Relaxed structures: Cmcm Zr3AlN(001) on P4/mbm Hf3Ge2(110)

6 cells of Zr3AlN(001) on 3 of Hf3Ge2(110), with [100] along [1-10]; the film is strained by −0.6% and −4.1% in the plane and +1.7% along its normal. The learned potential PET-MAD placed the film on the substrate, for up to three pairs of terminations. DFT then relaxed up to 6 Å on each side of the interface, with the rest of the substrate held and the rest of the film rigid, and the same atoms of each slab alone.

The interface (18 Al, 36 Ge, 54 Hf, 18 N and 54 Zr atoms), relaxed in r2SCAN+rVV10:
180
Lattice="0 10.0244 0 -11.0524 0 0 0 0 40.32" pbc="T T F"
Ge -7.373 6.229 6.632
Ge -3.689 6.229 6.632
Ge -0.005 6.229 6.632
Ge -7.372 8.806 6.632
Ge -3.688 8.806 6.632
Ge -0.004 8.806 6.632
Hf -9.216 0.672 6.89
Hf -5.532 0.672 6.89
Hf -1.848 0.672 6.89
Hf -9.215 4.337 6.888
Hf -5.531 4.337 6.888
Hf -1.846 4.337 6.888
Ge -7.372 2.505 7.817
Ge -3.687 2.505 7.817
Ge -0.003 2.505 7.817
Hf -9.213 7.516 8.269
Hf -5.529 7.516 8.269
Hf -1.845 7.516 8.269
Hf -7.37 0.011 9.205
Hf -3.686 0.011 9.205
Hf -0.002 0.011 9.205
Hf -7.372 5.001 9.206
Hf -3.688 5.001 9.206
Hf -0.004 5.001 9.206
Hf -9.212 2.508 9.947
Hf -5.528 2.508 9.947
Hf -1.844 2.508 9.947
Ge -7.368 7.518 10.35
Ge -3.684 7.518 10.35
Ge 0 7.518 10.35
Ge -7.368 1.198 11.689
Ge -3.684 1.198 11.689
Ge 0 1.198 11.689
Ge -7.368 3.815 11.689
Ge -3.684 3.815 11.689
Ge 0 3.815 11.689
Hf -9.21 5.814 11.689
Hf -5.526 5.814 11.689
Hf -1.842 5.814 11.689
Hf -9.21 9.222 11.689
Hf -5.526 9.222 11.689
Hf -1.842 9.222 11.689
Ge -7.368 7.518 12.997
Ge -3.684 7.518 12.997
Ge 0 7.518 12.997
Hf -9.21 2.506 13.392
Hf -5.526 2.506 13.392
Hf -1.842 2.506 13.392
Hf -7.368 0 14.195
Hf -3.684 0 14.195
Hf 0 0 14.195
Hf -7.368 5.012 14.195
Hf -3.684 5.012 14.195
Hf 0 5.012 14.195
Hf -9.21 7.518 14.997
Hf -5.526 7.518 14.997
Hf -1.842 7.518 14.997
Ge -7.359 2.491 15.366
Ge -3.687 2.513 15.416
Ge -0.007 2.512 15.369
Hf -9.21 4.232 16.643
Hf -9.232 0.795 16.676
Hf -5.501 0.772 16.707
Hf -1.855 0.793 16.705
Hf -5.529 4.241 16.709
Hf -1.849 4.239 16.703
Ge -11.034 6.233 16.719
Ge -3.679 6.197 16.72
Ge -7.396 8.824 16.667
Ge -3.664 8.808 16.728
Ge -7.404 6.228 16.757
Ge -0.005 8.828 16.799
Ge -0.038 2.501 17.905
Ge -7.371 2.582 17.884
Ge -3.66 2.482 18.059
Hf -5.567 7.538 18.317
Hf -1.82 7.44 18.447
Hf -9.195 7.598 18.589
Hf -7.322 0.081 19.051
Hf -10.752 5.001 19.153
Hf -3.551 0.016 19.283
Hf -4.016 4.888 19.28
Hf -7.346 5.057 19.414
Hf -0.257 0.044 19.455
Hf -9.23 2.39 19.726
Hf -5.735 2.279 19.93
Hf -1.629 2.872 19.977
Ge -3.748 7.391 20.23
Ge -7.158 7.949 20.552
Ge -0.329 7.081 20.769
Al -5.256 9.999 21.644
Al -5.411 6.496 21.814
Al -10.781 4.596 21.875
Zr -2.572 5.336 21.906
Zr -8.245 0.223 21.974
Al -10.812 1.698 21.964
Al -5.113 3.861 21.995
Zr -8.2 3.508 22.136
Zr -8.763 6.666 22.134
Zr -2.497 8.693 22.063
Zr -3.104 1.759 22.153
Al -10.596 8.906 22.158
Zr -6.348 1.81 23.828
Zr -0.854 6.838 23.879
Zr -6.471 8.45 23.864
Zr -0.966 3.447 24.021
Zr -0.957 0.211 24.117
Zr -6.494 5.176 24.076
N -7.838 0.145 24.261
N -2.351 5.186 24.274
N -7.933 6.833 24.305
N -2.347 8.5 24.35
N -2.413 1.848 24.371
N -7.857 3.467 24.374
Zr -3.766 6.846 24.541
Zr -3.824 0.133 24.636
Zr -9.266 1.803 24.613
Zr -3.789 3.553 24.681
Zr -9.359 5.125 24.671
Zr -9.288 8.52 24.688
Al -5.121 8.464 26.55
Zr -7.379 0.145 26.562
Al -10.631 0.171 26.61
Al -5.121 1.83 26.575
Zr -1.913 1.828 26.615
Al -10.65 3.458 26.592
Zr -7.394 3.486 26.595
Al -5.105 5.21 26.593
Zr -1.87 5.174 26.578
Al -10.657 6.848 26.581
Zr -7.434 6.844 26.59
Zr -1.884 8.504 26.593
Zr -3.779 0.156 28.492
Zr -9.305 1.827 28.492
Zr -3.779 3.498 28.492
Zr -9.305 5.168 28.492
Zr -3.779 6.839 28.492
Zr -9.305 8.51 28.492
N -7.88 0.154 28.862
N -2.354 1.825 28.862
N -7.88 3.496 28.862
N -2.354 5.167 28.862
N -7.88 6.837 28.862
N -2.354 8.508 28.862
Zr -0.927 0.152 29.237
Zr -6.453 1.822 29.237
Zr -0.927 3.493 29.237
Zr -6.453 5.164 29.237
Zr -0.927 6.835 29.237
Zr -6.453 8.505 29.237
Zr -8.387 0.154 31.118
Zr -2.861 1.825 31.118
Zr -8.387 3.495 31.118
Zr -2.861 5.166 31.118
Zr -8.387 6.837 31.118
Zr -2.861 8.508 31.118
Al -5.154 0.153 31.166
Al -10.68 1.824 31.166
Al -5.154 3.495 31.166
Al -10.68 5.166 31.166
Al -5.154 6.836 31.166
Al -10.68 8.507 31.166
Zr -0.999 0.155 33.025
Zr -6.526 1.825 33.025
Zr -0.999 3.496 33.025
Zr -6.526 5.167 33.025
Zr -0.999 6.838 33.025
Zr -6.526 8.508 33.025
N -7.992 0.153 33.472
N -2.466 1.824 33.472
N -7.992 3.495 33.472
N -2.466 5.166 33.472
N -7.992 6.836 33.472
N -2.466 8.507 33.472
Zr -3.813 0.155 33.721
Zr -9.339 1.826 33.721
Zr -3.813 3.496 33.721
Zr -9.339 5.167 33.721
Zr -3.813 6.838 33.721
Zr -9.339 8.509 33.721

The strained slab of Cmcm Zr3AlN(001) alone (18 Al, 18 N and 54 Zr atoms), relaxed in r2SCAN+rVV10:
90
Lattice="0 10.0244 0 -11.0524 0 0 0 0 25.6" pbc="T T F"
Al -5.17 0.154 6.903
Al -10.696 1.826 6.903
Al -5.171 3.497 6.902
Al -10.697 5.168 6.903
Al -5.17 6.842 6.903
Al -10.696 8.512 6.903
Zr -8.367 0.156 7.132
Zr -2.842 1.827 7.132
Zr -8.368 3.497 7.132
Zr -2.842 5.168 7.132
Zr -8.368 6.839 7.132
Zr -2.841 8.51 7.132
Zr -0.929 0.156 8.922
Zr -6.455 1.827 8.921
Zr -0.929 3.497 8.921
Zr -6.455 5.168 8.921
Zr -0.929 6.839 8.921
Zr -6.455 8.51 8.922
N -7.912 0.156 9.311
N -2.386 1.827 9.311
N -7.912 3.498 9.311
N -2.386 5.168 9.311
N -7.912 6.839 9.311
N -2.386 8.51 9.311
Zr -3.802 0.156 9.665
Zr -9.328 1.827 9.666
Zr -3.802 3.498 9.665
Zr -9.328 5.168 9.665
Zr -3.802 6.839 9.665
Zr -9.328 8.51 9.665
Al -10.684 0.156 11.569
Zr -7.433 0.156 11.569
Al -5.158 1.827 11.569
Zr -1.906 1.826 11.569
Al -10.684 3.497 11.569
Zr -7.432 3.497 11.569
Al -5.158 5.168 11.569
Zr -1.906 5.168 11.569
Al -10.684 6.839 11.569
Zr -7.433 6.839 11.569
Al -5.158 8.509 11.569
Zr -1.906 8.509 11.569
Zr -3.804 0.157 13.472
Zr -9.33 1.828 13.472
Zr -3.804 3.498 13.472
Zr -9.33 5.169 13.472
Zr -3.804 6.84 13.472
Zr -9.33 8.511 13.472
N -7.905 0.155 13.843
N -2.379 1.826 13.843
N -7.905 3.497 13.843
N -2.379 5.168 13.843
N -7.905 6.838 13.843
N -2.379 8.509 13.843
Zr -0.952 0.153 14.217
Zr -6.478 1.823 14.217
Zr -0.952 3.494 14.217
Zr -6.478 5.165 14.217
Zr -0.952 6.835 14.217
Zr -6.478 8.506 14.217
Zr -8.412 0.155 16.098
Al -5.179 0.154 16.146
Al -10.705 1.825 16.146
Zr -2.886 1.826 16.098
Zr -8.412 3.496 16.098
Al -5.179 3.496 16.146
Al -10.705 5.167 16.146
Zr -2.886 5.167 16.098
Zr -8.412 6.838 16.098
Al -5.179 6.837 16.146
Al -10.705 8.508 16.146
Zr -2.886 8.509 16.098
Zr -1.025 0.156 18.005
Zr -6.551 1.826 18.005
Zr -1.025 3.497 18.005
Zr -6.551 5.168 18.005
Zr -1.025 6.839 18.005
Zr -6.551 8.509 18.005
N -8.017 0.154 18.453
N -2.491 1.825 18.453
N -8.017 3.496 18.453
N -2.491 5.167 18.453
N -8.017 6.837 18.453
N -2.491 8.508 18.453
Zr -3.838 0.156 18.702
Zr -9.364 1.826 18.702
Zr -3.838 3.497 18.702
Zr -9.364 5.168 18.702
Zr -3.838 6.839 18.702
Zr -9.364 8.509 18.702

The interface (18 Al, 36 Ge, 54 Hf, 18 N and 54 Zr atoms), relaxed in r2SCAN+rVV10:
180
Lattice="0 10.0244 0 -11.0524 0 0 0 0 40.32" pbc="T T F"
Ge -7.373 6.229 6.531
Ge -3.689 6.229 6.531
Ge -0.005 6.229 6.531
Ge -7.372 8.806 6.532
Ge -3.688 8.806 6.532
Ge -0.004 8.806 6.532
Hf -9.216 0.672 6.789
Hf -5.532 0.672 6.789
Hf -1.848 0.672 6.789
Hf -9.215 4.337 6.787
Hf -5.531 4.337 6.787
Hf -1.846 4.337 6.787
Ge -7.372 2.505 7.716
Ge -3.687 2.505 7.716
Ge -0.003 2.505 7.716
Hf -9.213 7.516 8.169
Hf -5.529 7.516 8.169
Hf -1.845 7.516 8.169
Hf -7.37 0.011 9.104
Hf -3.686 0.011 9.104
Hf -0.002 0.011 9.104
Hf -7.372 5.001 9.105
Hf -3.688 5.001 9.105
Hf -0.004 5.001 9.105
Hf -9.212 2.508 9.846
Hf -5.528 2.508 9.846
Hf -1.844 2.508 9.846
Ge -7.368 7.518 10.249
Ge -3.684 7.518 10.249
Ge 0 7.518 10.249
Ge -7.368 1.198 11.588
Ge -3.684 1.198 11.588
Ge 0 1.198 11.588
Ge -7.368 3.815 11.588
Ge -3.684 3.815 11.588
Ge 0 3.815 11.588
Hf -9.21 5.814 11.588
Hf -5.526 5.814 11.588
Hf -1.842 5.814 11.588
Hf -9.21 9.222 11.588
Hf -5.526 9.222 11.588
Hf -1.842 9.222 11.588
Ge -7.368 7.518 12.896
Ge -3.684 7.518 12.896
Ge 0 7.518 12.896
Hf -9.21 2.506 13.292
Hf -5.526 2.506 13.292
Hf -1.842 2.506 13.292
Hf -7.368 0 14.094
Hf -3.684 0 14.094
Hf 0 0 14.094
Hf -7.368 5.012 14.094
Hf -3.684 5.012 14.094
Hf 0 5.012 14.094
Hf -9.21 7.518 14.896
Hf -5.526 7.518 14.896
Hf -1.842 7.518 14.896
Ge -7.374 2.526 15.27
Ge -3.673 2.499 15.345
Ge -0.021 2.497 15.301
Ge -7.373 6.172 16.514
Hf -9.209 0.807 16.582
Hf -5.535 0.816 16.609
Hf -9.26 4.214 16.59
Hf -5.483 4.22 16.617
Ge -3.617 6.213 16.634
Ge -7.394 8.854 16.58
Ge -3.647 8.883 16.618
Hf -1.847 0.794 16.688
Hf -1.876 4.189 16.674
Ge -0.057 6.201 16.705
Ge 0 8.808 16.667
Ge -7.351 2.5 17.826
Ge -0.058 2.531 17.892
Hf -5.512 7.535 17.991
Ge -3.668 2.554 18.151
Hf -9.131 7.408 18.283
Hf -1.905 7.577 18.489
Hf -7.309 5 18.952
Hf -7.369 0.04 19.185
Hf -4.095 0.148 19.206
Hf -10.51 9.875 19.235
Hf -3.883 5.046 19.309
Hf -9.25 2.63 19.693
Hf -0.581 4.795 19.908
Hf -1.499 1.679 19.984
Ge -6.984 7.411 20.019
Hf -5.962 2.701 20.142
Ge -4.062 7.717 20.251
Ge -10.851 7.44 20.425
Zr -2.916 3.161 21.849
Zr -8.314 4.608 21.869
Zr -8.316 1.25 22.031
Zr -2.674 6.33 21.97
Zr -8.49 8.006 21.97
Zr -2.845 9.598 21.975
N -1.5 1.338 22.219
N -6.868 2.928 22.319
N -1.31 4.672 22.263
Zr -11.017 2.95 22.523
N -6.995 9.593 22.479
Zr -0.028 9.66 22.498
Zr -5.472 4.637 22.618
N -6.966 6.243 22.565
Zr -5.591 7.944 22.594
N -1.449 7.984 22.574
Zr -5.501 1.177 22.695
Zr -11.021 6.283 22.897
Zr -1.893 1.306 24.549
Al -9.759 1.295 24.581
Zr -7.372 2.918 24.6
Al -4.178 2.953 24.592
Al -9.688 4.494 24.609
Zr -1.877 4.597 24.609
Zr -7.504 6.296 24.65
Al -4.179 6.3 24.588
Al -9.727 8.067 24.626
Al -4.192 9.611 24.602
Zr -1.906 7.998 24.683
Zr -7.433 9.641 24.673
Zr -5.511 1.279 26.52
Zr -0.001 2.94 26.542
Zr -5.52 4.623 26.513
Zr -11.035 6.288 26.493
Zr -5.521 7.957 26.515
Zr -0.003 9.653 26.546
N -1.418 1.279 26.904
N -6.945 2.95 26.904
N -1.418 4.62 26.904
N -6.945 6.291 26.904
N -1.418 7.962 26.904
N -6.945 9.632 26.904
Zr -8.372 1.281 27.277
Zr -2.846 2.952 27.277
Zr -8.372 4.622 27.277
Zr -2.846 6.293 27.277
Zr -8.372 7.964 27.277
Zr -2.846 9.634 27.277
Al -4.176 1.28 29.164
Zr -0.927 1.282 29.183
Al -9.702 2.951 29.164
Zr -6.453 2.953 29.183
Al -4.176 4.622 29.164
Zr -0.927 4.623 29.183
Al -9.702 6.293 29.164
Zr -6.453 6.294 29.183
Al -4.176 7.963 29.164
Zr -0.927 7.965 29.183
Al -9.702 9.634 29.164
Zr -6.453 9.636 29.183
Zr -8.384 1.28 31.072
Zr -2.858 2.951 31.072
Zr -8.384 4.622 31.072
Zr -2.858 6.293 31.072
Zr -8.384 7.963 31.072
Zr -2.858 9.634 31.072
N -1.431 1.281 31.424
N -6.958 2.952 31.424
N -1.431 4.623 31.424
N -6.958 6.293 31.424
N -1.431 7.964 31.424
N -6.958 9.635 31.424
Zr -5.51 1.281 31.828
Zr -11.036 2.952 31.828
Zr -5.51 4.622 31.828
Zr -11.036 6.293 31.828
Zr -5.51 7.964 31.828
Zr -11.036 9.635 31.828
Zr -1.905 1.282 33.585
Zr -7.431 2.952 33.585
Zr -1.905 4.623 33.585
Zr -7.431 6.294 33.585
Zr -1.905 7.965 33.585
Zr -7.431 9.635 33.585
Al -9.776 1.281 33.85
Al -4.25 2.952 33.85
Al -9.776 4.623 33.85
Al -4.25 6.293 33.85
Al -9.776 7.964 33.85
Al -4.25 9.635 33.85

The strained slab of Cmcm Zr3AlN(001) alone (18 Al, 18 N and 54 Zr atoms), relaxed in r2SCAN+rVV10:
90
Lattice="0 10.0244 0 -11.0524 0 0 0 0 25.6" pbc="T T F"
Zr -8.351 1.478 6.876
Zr -2.825 3.148 6.877
Zr -8.351 4.819 6.876
Zr -2.825 6.489 6.877
Zr -8.351 8.16 6.876
Zr -2.825 9.831 6.876
N -1.434 1.477 7.148
N -6.96 3.148 7.148
N -1.434 4.818 7.148
N -6.96 6.489 7.148
N -1.434 8.16 7.148
N -6.96 9.83 7.148
Zr -5.508 1.476 7.604
Zr -11.034 3.147 7.603
Zr -5.508 4.818 7.604
Zr -11.035 6.489 7.604
Zr -5.508 8.159 7.604
Zr -11.035 9.83 7.604
Al -9.668 1.477 9.468
Zr -1.852 1.477 9.495
Zr -7.378 3.147 9.495
Al -4.142 3.147 9.468
Al -9.668 4.818 9.468
Zr -1.852 4.818 9.495
Zr -7.378 6.489 9.495
Al -4.142 6.489 9.468
Al -9.668 8.159 9.468
Zr -1.852 8.16 9.495
Zr -7.378 9.83 9.495
Al -4.142 9.83 9.468
Zr -5.447 1.476 11.384
Zr -10.973 3.147 11.384
Zr -5.447 4.818 11.384
Zr -10.973 6.489 11.384
Zr -5.447 8.159 11.384
Zr -10.973 9.83 11.384
N -1.353 1.476 11.759
N -6.879 3.147 11.759
N -1.353 4.817 11.759
N -6.879 6.488 11.759
N -1.353 8.159 11.759
N -6.879 9.829 11.759
Zr -8.307 1.478 12.132
Zr -2.78 3.149 12.132
Zr -8.307 4.819 12.132
Zr -2.78 6.49 12.132
Zr -8.307 8.161 12.132
Zr -2.78 9.832 12.132
Al -4.111 1.478 14.019
Zr -0.862 1.479 14.038
Al -9.637 3.148 14.019
Zr -6.388 3.15 14.038
Al -4.111 4.819 14.019
Zr -0.862 4.821 14.038
Al -9.637 6.49 14.019
Zr -6.388 6.491 14.038
Al -4.111 8.161 14.019
Zr -0.862 8.162 14.038
Al -9.637 9.831 14.019
Zr -6.388 9.833 14.038
Zr -8.319 1.478 15.928
Zr -2.793 3.148 15.928
Zr -8.319 4.819 15.928
Zr -2.793 6.49 15.928
Zr -8.319 8.16 15.928
Zr -2.793 9.831 15.928
N -1.366 1.478 16.279
N -6.893 3.149 16.279
N -1.366 4.82 16.279
N -6.893 6.491 16.279
N -1.366 8.161 16.279
N -6.893 9.832 16.279
Zr -5.445 1.478 16.683
Zr -10.971 3.149 16.683
Zr -5.445 4.819 16.683
Zr -10.971 6.49 16.683
Zr -5.445 8.161 16.683
Zr -10.971 9.832 16.683
Zr -1.839 1.479 18.44
Zr -7.366 3.149 18.44
Zr -1.839 4.82 18.44
Zr -7.366 6.491 18.44
Zr -1.839 8.162 18.44
Zr -7.366 9.832 18.44
Al -9.711 1.478 18.705
Al -4.185 3.149 18.705
Al -9.711 4.82 18.705
Al -4.185 6.49 18.705
Al -9.711 8.161 18.705
Al -4.185 9.832 18.705

The interface (18 Al, 36 Ge, 54 Hf, 18 N and 54 Zr atoms), relaxed in r2SCAN+rVV10:
180
Lattice="0 10.0244 0 -11.0524 0 0 0 0 40.96" pbc="T T F"
Ge -7.372 7.519 6.646
Ge -3.688 7.519 6.646
Ge -0.004 7.519 6.646
Hf -9.214 2.506 7.141
Hf -5.53 2.506 7.141
Hf -1.846 2.506 7.141
Hf -7.372 10.022 7.75
Hf -3.688 10.022 7.75
Hf -0.004 10.022 7.75
Hf -11.05 5.011 7.752
Hf -7.366 5.011 7.752
Hf -3.682 5.011 7.752
Hf -9.211 7.52 8.688
Hf -5.527 7.52 8.688
Hf -1.843 7.52 8.688
Ge -7.37 2.506 9.046
Ge -3.686 2.506 9.046
Ge -0.002 2.506 9.046
Hf -9.21 0.803 10.33
Hf -5.526 0.803 10.33
Hf -1.842 0.803 10.33
Hf -9.211 4.212 10.332
Hf -5.527 4.212 10.332
Hf -1.843 4.212 10.332
Ge -7.369 6.189 10.336
Ge -3.685 6.189 10.336
Ge -0.001 6.189 10.336
Ge -7.368 8.848 10.335
Ge -3.683 8.848 10.335
Ge 0.001 8.848 10.335
Ge -7.368 2.506 11.639
Ge -3.684 2.506 11.639
Ge 0 2.506 11.639
Hf -9.21 7.518 12.035
Hf -5.526 7.518 12.035
Hf -1.842 7.518 12.035
Hf -7.368 0 12.837
Hf -3.684 0 12.837
Hf 0 0 12.837
Hf -7.368 5.012 12.837
Hf -3.684 5.012 12.837
Hf 0 5.012 12.837
Hf -9.21 2.506 13.639
Hf -5.526 2.506 13.639
Hf -1.842 2.506 13.639
Ge -7.368 7.518 14.035
Ge -3.684 7.518 14.035
Ge 0 7.518 14.035
Ge -7.368 1.198 15.343
Ge -3.684 1.198 15.343
Ge 0 1.198 15.343
Ge -7.368 3.815 15.343
Ge -3.684 3.815 15.343
Ge 0 3.815 15.343
Hf -9.21 5.814 15.343
Hf -5.526 5.814 15.343
Hf -1.842 5.814 15.343
Hf -9.21 9.222 15.343
Hf -5.526 9.222 15.343
Hf -1.842 9.222 15.343
Ge -11.013 7.518 16.709
Ge -7.406 7.518 16.7
Ge -3.675 7.518 16.674
Hf -9.243 2.507 17.018
Hf -5.527 2.506 16.993
Hf -1.814 2.505 17.03
Hf -3.637 5.021 17.807
Hf -3.638 10.014 17.806
Hf -7.403 5.047 17.855
Hf -0.014 5.019 17.879
Hf -7.405 9.989 17.856
Hf -0.01 10.016 17.879
Hf -5.521 7.518 18.735
Hf -1.802 7.517 18.744
Hf -9.254 7.515 18.9
Ge -7.362 2.506 18.979
Ge -3.701 2.503 18.997
Ge -0.01 2.506 19.102
Hf -5.525 0.822 20.061
Hf -5.523 4.187 20.059
Hf -9.133 0.843 20.165
Hf -9.134 4.173 20.16
Hf -1.964 0.899 20.301
Hf -1.974 4.105 20.306
Ge -3.656 6.176 20.3
Ge -3.655 8.86 20.298
Ge -0.018 5.993 20.48
Ge -7.289 6.151 20.497
Ge -7.291 8.881 20.496
Ge -0.012 9.037 20.48
Al -7.269 0.839 22.512
Al -7.27 4.147 22.508
Al -1.822 8.979 22.548
Al -1.886 2.493 22.643
Al -1.821 6.041 22.551
Zr -4.851 2.496 22.696
Zr -4.89 5.822 22.718
Zr -10.261 7.51 22.669
Zr -4.887 9.194 22.717
Zr -10.649 0.825 22.793
Zr -10.651 4.162 22.788
Al -7.225 7.511 22.753
Zr -8.561 2.495 24.532
Zr -2.993 0.797 24.598
Zr -2.993 4.194 24.596
Zr -8.544 5.817 24.621
Zr -8.544 9.198 24.625
Zr -3.013 7.508 24.664
N -9.973 0.832 24.976
N -4.456 2.495 24.962
N -9.973 4.159 24.973
N -4.455 5.849 24.982
N -9.969 7.507 24.976
N -4.455 9.167 24.983
Zr -5.88 0.817 25.243
Zr -5.881 4.174 25.242
Zr -0.363 2.495 25.32
Zr -0.34 5.853 25.298
Zr -5.874 7.508 25.326
Zr -0.34 9.161 25.299
Zr -9.502 0.826 27.231
Al -1.696 0.819 27.234
Al -7.21 2.496 27.197
Zr -3.98 2.495 27.22
Zr -9.503 4.164 27.23
Al -1.696 4.173 27.233
Al -7.21 5.822 27.231
Zr -3.976 5.834 27.242
Zr -9.493 7.507 27.244
Al -1.684 7.507 27.241
Al -7.21 9.193 27.232
Zr -3.975 9.18 27.242
Zr -5.875 0.826 29.136
Zr -0.349 2.496 29.136
Zr -5.875 4.167 29.136
Zr -0.349 5.838 29.136
Zr -5.875 7.508 29.136
Zr -0.349 9.179 29.136
N -9.976 0.824 29.507
N -4.45 2.495 29.507
N -9.976 4.165 29.507
N -4.45 5.836 29.507
N -9.976 7.507 29.507
N -4.45 9.178 29.507
Zr -3.023 0.821 29.882
Zr -8.55 2.492 29.882
Zr -3.023 4.163 29.882
Zr -8.55 5.833 29.882
Zr -3.023 7.504 29.882
Zr -8.55 9.175 29.882
Zr -10.483 0.823 31.762
Al -7.25 0.823 31.811
Zr -4.957 2.494 31.762
Al -1.724 2.494 31.811
Zr -10.483 4.165 31.762
Al -7.25 4.164 31.811
Zr -4.957 5.836 31.762
Al -1.724 5.835 31.811
Zr -10.483 7.506 31.762
Al -7.25 7.506 31.811
Zr -4.957 9.177 31.762
Al -1.724 9.177 31.811
Zr -3.096 0.824 33.669
Zr -8.622 2.495 33.669
Zr -3.096 4.166 33.669
Zr -8.622 5.836 33.669
Zr -3.096 7.507 33.669
Zr -8.622 9.178 33.669
N -10.089 0.823 34.117
N -4.563 2.494 34.117
N -10.089 4.164 34.117
N -4.563 5.835 34.117
N -10.089 7.506 34.117
N -4.563 9.177 34.117
Zr -5.909 0.824 34.366
Zr -0.383 2.495 34.366
Zr -5.909 4.166 34.366
Zr -0.383 5.837 34.366
Zr -5.909 7.507 34.366
Zr -0.383 9.178 34.366
